Relaxed structures: PdIn on Cd2SeTe(001)

The contact is strained to fit the semiconductor's face, in one or more orientations, and the learned potential PET-MAD chose the terminations. DFT then relaxed each cell, with the semiconductor's middle held.

A periodic cell with two interfaces (16 Cd, 16 In, 16 Pd, 8 Se and 10 Te atoms), relaxed in r2SCAN:
66
Lattice="4.5002 4.5008 0 -4.5002 4.5008 0 -0.0023 -0.0244 41.6357" pbc="T T T"
Cd -2.25 2.25 0
Cd 2.25 2.25 0
Te 0 2.25 1.693
Te 0 6.751 1.693
Cd 0 0 3.385
Cd 0 4.501 3.385
Se -2.25 4.501 4.854
Se 2.25 4.501 4.854
Cd -2.25 2.25 6.324
Cd 2.25 2.25 6.324
Te 0 2.245 8.034
Te 0 6.746 8.034
Cd -4.5 4.495 9.741
Cd 0.001 4.495 9.741
Se -2.25 4.494 11.224
Se 2.251 4.494 11.224
Cd -2.249 2.244 12.703
Cd 2.251 2.244 12.703
Te 0.001 2.234 14.418
Te 0.001 6.735 14.418
Pd 0 4.484 15.983
Pd 0 8.984 15.983
In 0 2.233 17.526
In -2.25 4.483 17.489
In 2.25 4.483 17.489
In 0 6.734 17.526
Pd 0 4.483 19.141
Pd 0 8.983 19.141
Pd -2.25 6.733 19.19
Pd 2.251 6.733 19.19
In 0.001 2.232 20.893
In -2.25 4.483 20.852
In 2.251 4.483 20.852
In 0 6.733 20.893
Pd 0.001 4.482 22.567
Pd -2.249 6.733 22.559
Pd 2.251 6.733 22.558
Pd 0.001 8.983 22.568
In 0.001 2.232 24.229
In 0.001 6.733 24.229
In -2.249 4.482 24.269
In 2.251 4.482 24.269
Pd -4.499 4.482 25.929
Pd 0.001 4.482 25.929
Pd -2.249 2.232 25.973
Pd -2.248 6.732 25.973
In 0.002 2.232 27.58
In -2.249 4.482 27.62
In 2.251 4.482 27.62
In 0.002 6.733 27.58
Pd -2.248 2.232 29.12
Pd -2.248 6.732 29.12
Te 0.002 2.231 30.675
Te 0.002 6.732 30.675
Cd -0.003 4.481 32.377
Cd 4.497 4.481 32.377
Se -2.253 4.477 33.843
Se 2.247 4.477 33.843
Cd -2.252 6.727 35.312
Cd 2.248 6.727 35.312
Te -0.002 2.226 37.004
Te -0.002 6.727 37.004
Cd -0.002 4.476 38.696
Cd -0.002 8.977 38.696
Se -2.252 4.476 40.166
Se 2.248 4.476 40.166

A periodic cell with two interfaces (24 Cd, 24 In, 24 Pd, 12 Se and 15 Te atoms), relaxed in r2SCAN:
99
Lattice="4.5002 4.5008 0 -9.0005 4.5008 0 -2.6674 3.5378 41.7862" pbc="T T T"
Cd -2.25 2.25 0
Cd 2.25 2.25 0
Cd -2.25 6.751 0
Te 0 2.25 1.693
Te -4.5 6.751 1.693
Te 0 6.751 1.693
Cd -4.5 4.501 3.385
Cd 0 4.501 3.385
Cd -4.5 9.002 3.385
Se -6.75 4.501 4.854
Se -2.25 4.501 4.854
Se 2.25 4.501 4.854
Cd -2.25 2.25 6.324
Cd -6.75 6.751 6.324
Cd -2.25 6.751 6.324
Te -0.003 2.232 8.01
Te 0.002 6.717 8.021
Te -4.498 6.756 8.019
Cd -4.48 4.486 9.682
Cd 0.014 4.462 9.723
Cd -4.524 9.003 9.729
Se -6.737 4.533 11.138
Se -2.245 4.441 11.178
Se 2.24 4.445 11.216
Cd -2.264 6.749 12.504
Cd -2.322 2.184 12.698
Cd -6.7 6.719 12.744
Te -9.026 6.468 14.31
Te -0.108 7.111 14.337
Te -4.365 6.683 14.422
In -3.93 8.873 16.549
In -0.549 5.473 16.669
In -2.812 3.28 16.774
In -6.289 6.702 16.806
Pd -0.058 2.762 16.867
Pd -5.69 3.899 16.956
Pd -3.336 6.011 16.958
Pd 2.282 4.961 17.069
Pd -1.696 4.469 19.037
Pd -7.419 5.519 19.018
Pd 0.5 6.68 19.022
Pd -5.051 7.839 19.021
In -4.571 5.025 19.186
In -10.177 6.177 19.219
In -2.295 7.254 19.163
In -7.951 8.358 19.186
In -2.987 3.466 21.391
In -0.742 5.705 21.414
In -6.35 6.818 21.35
In -4.12 9.086 21.393
Pd -3.584 6.322 21.495
Pd -9.208 7.443 21.529
Pd -1.312 8.503 21.472
Pd -6.964 9.65 21.462
Pd -7.439 5.681 23.607
Pd -1.873 4.594 23.71
Pd 0.421 6.817 23.719
Pd -5.23 7.954 23.704
In -4.675 5.14 23.759
In -2.417 7.407 23.808
In -8.065 8.518 23.803
In -5.814 10.78 23.76
In -6.478 6.89 25.938
In -4.14 9.19 25.94
In -3.049 3.529 26.026
In -0.806 5.788 26.01
Pd -3.673 6.32 26.134
Pd -9.315 7.457 26.145
Pd -6.989 9.759 26.14
Pd -1.321 8.657 26.164
Pd -5.312 8.028 28.064
Pd -1.882 4.619 28.247
Pd 0.229 7.017 28.239
Pd -7.61 5.837 28.282
In -2.55 7.55 28.36
In -8.132 8.601 28.38
In -5.807 10.81 28.523
In -4.763 5.265 28.618
Te -2.623 5.679 30.771
Te -7.545 10.436 30.814
Te -6.923 5.812 30.873
Cd -2.707 8.006 32.45
Cd -7.133 8.13 32.456
Cd -2.676 3.561 32.67
Se -9.378 8.041 33.994
Se -4.916 8.05 33.979
Se -0.476 8.036 34.013
Cd -4.918 5.788 35.462
Cd -0.417 5.788 35.462
Cd -4.918 10.289 35.462
Te -7.168 5.788 37.155
Te -2.667 5.788 37.155
Te -7.168 10.289 37.155
Cd -2.667 3.538 38.847
Cd -7.168 8.039 38.847
Cd -2.667 8.039 38.847
Se -9.418 8.039 40.316
Se -4.918 8.039 40.316
Se -0.417 8.039 40.316
